Relaxed crystal structures

Co5Rh (Cm), relaxed in PBEsol:
{"group": "Cm", "cell": {"a": 9.153, "b": 2.532, "c": 5.917, "beta": 104.85}, "sites": [["Co", "2a", 0, 0, 0], ["Co", "2a", 0.0543, 0, 0.5973], ["Co", "2a", 0.3388, 0, 0.6558], ["Co", "2a", 0.3934, 0, 0.2783], ["Co", "2a", 0.6689, 0, 0.334], ["Rh", "2a", 0.7215, 0, 0.936]]}
